Relaxed crystal structures

Li2SeBr6 (P-31m), relaxed in r2SCAN+rVV10:
{"group": "P-31m", "cell": {"a": 6.578, "c": 6.276}, "sites": [["Li", "2c", "1/3", "2/3", 0], ["Se", "1a", 0, 0, 0], ["Br", "6k", 0.3207, 0, 0.2392]]}

Li7N2Br (Cmmm), relaxed in r2SCAN+rVV10:
{"group": "Cmmm", "cell": {"a": 6.412, "b": 10.55, "c": 3.847}, "sites": [["Br", "2d", 0, 0, 0.5], ["N", "4i", 0, 0.3135, 0], ["Li", "4j", 0, 0.312, 0.5], ["Li", "2b", 0.5, 0, 0], ["Li", "8p", 0.191, 0.1569, 0]]}

Li5CBr (P-6m2), relaxed in r2SCAN:
{"group": "P-6m2", "cell": {"a": 3.916, "c": 7.324}, "sites": [["C", "1a", 0, 0, 0], ["Li", "1c", "1/3", "2/3", 0], ["Li", "2i", "2/3", "1/3", 0.135], ["Li", "2g", 0, 0, 0.2845], ["Br", "1f", "2/3", "1/3", 0.5]]}

Li5NSe (P-6m2), relaxed in r2SCAN+rVV10:
{"group": "P-6m2", "cell": {"a": 3.782, "c": 6.874}, "sites": [["N", "1a", 0, 0, 0], ["Li", "1c", "1/3", "2/3", 0], ["Li", "2i", "2/3", "1/3", 0.1521], ["Li", "2g", 0, 0, 0.3174], ["Se", "1f", "2/3", "1/3", 0.5]]}

Li7N2Br (P-6m2), relaxed in r2SCAN+rVV10:
{"group": "P-6m2", "cell": {"a": 3.654, "c": 10.755}, "sites": [["Li", "1a", 0, 0, 0], ["N", "2g", 0, 0, 0.1791], ["Li", "2g", 0, 0, 0.3564], ["Li", "2h", "1/3", "2/3", 0.1883], ["Li", "2i", "2/3", "1/3", 0.1681], ["Br", "1d", "1/3", "2/3", 0.5]]}

Li7N2Br (R3m), relaxed in r2SCAN+rVV10:
{"group": "R3m", "cell": {"a": 3.599, "c": 31.784}, "sites": [["N", "3a", 0, 0, 0], ["N", "3a", 0, 0, 0.7818], ["Br", "3a", 0, 0, 0.2228], ["Li", "3a", 0, 0, 0.3269], ["Li", "3a", 0, 0, 0.6764], ["Li", "3a", 0, 0, 0.0602], ["Li", "3a", 0, 0, 0.4402], ["Li", "3a", 0, 0, 0.1315], ["Li", "3a", 0, 0, 0.8428], ["Li", "3a", 0, 0, 0.9408]]}

Li5PSe (P4/mmm), relaxed in r2SCAN:
{"group": "P4/mmm", "cell": {"a": 4.152, "c": 6.161}, "sites": [["P", "1a", 0, 0, 0], ["Se", "1d", 0.5, 0.5, 0.5], ["Li", "1c", 0.5, 0.5, 0], ["Li", "4i", 0, 0.5, 0.261]]}

Li7N2Br (Amm2), relaxed in r2SCAN+rVV10:
{"group": "Amm2", "cell": {"a": 3.819, "b": 3.611, "c": 18.421}, "sites": [["N", "2a", 0, 0, 0], ["N", "2a", 0, 0, 0.3261], ["Br", "2b", 0.5, 0, 0.6543], ["Li", "2b", 0.5, 0, -0.0033], ["Li", "2b", 0.5, 0, 0.3158], ["Li", "2a", 0, 0, 0.1182], ["Li", "2a", 0, 0, 0.5414], ["Li", "2a", 0, 0, 0.7651], ["Li", "2a", 0, 0, 0.8789], ["Li", "2a", 0, 0, 0.4331]]}

Li5AsSe (P4/mmm), relaxed in r2SCAN:
{"group": "P4/mmm", "cell": {"a": 4.23, "c": 6.231}, "sites": [["As", "1a", 0, 0, 0], ["Se", "1d", 0.5, 0.5, 0.5], ["Li", "1c", 0.5, 0.5, 0], ["Li", "4i", 0, 0.5, 0.266]]}

Li7AsSe2 (I4/mmm), relaxed in r2SCAN+rVV10:
{"group": "I4/mmm", "cell": {"a": 4.217, "c": 18.357}, "sites": [["As", "2a", 0, 0, 0], ["Li", "2b", 0, 0, 0.5], ["Se", "4e", 0, 0, 0.3309], ["Li", "8g", 0, 0.5, 0.0898], ["Li", "4d", 0, 0.5, 0.25]]}

Li5PSe (R3m), relaxed in r2SCAN:
{"group": "R3m", "cell": {"a": 4.214, "c": 21.093}, "sites": [["P", "3a", 0, 0, 0], ["Se", "3a", 0, 0, 0.4922], ["Li", "3a", 0, 0, 0.3454], ["Li", "3a", 0, 0, 0.7299], ["Li", "3a", 0, 0, 0.121], ["Li", "3a", 0, 0, 0.8796], ["Li", "3a", 0, 0, 0.614]]}

Li5AsSe (R3m), relaxed in r2SCAN+rVV10:
{"group": "R3m", "cell": {"a": 4.281, "c": 21.268}, "sites": [["As", "3a", 0, 0, 0], ["Se", "3a", 0, 0, 0.492], ["Li", "3a", 0, 0, 0.3486], ["Li", "3a", 0, 0, 0.7303], ["Li", "3a", 0, 0, 0.123], ["Li", "3a", 0, 0, 0.8779], ["Li", "3a", 0, 0, 0.6129]]}
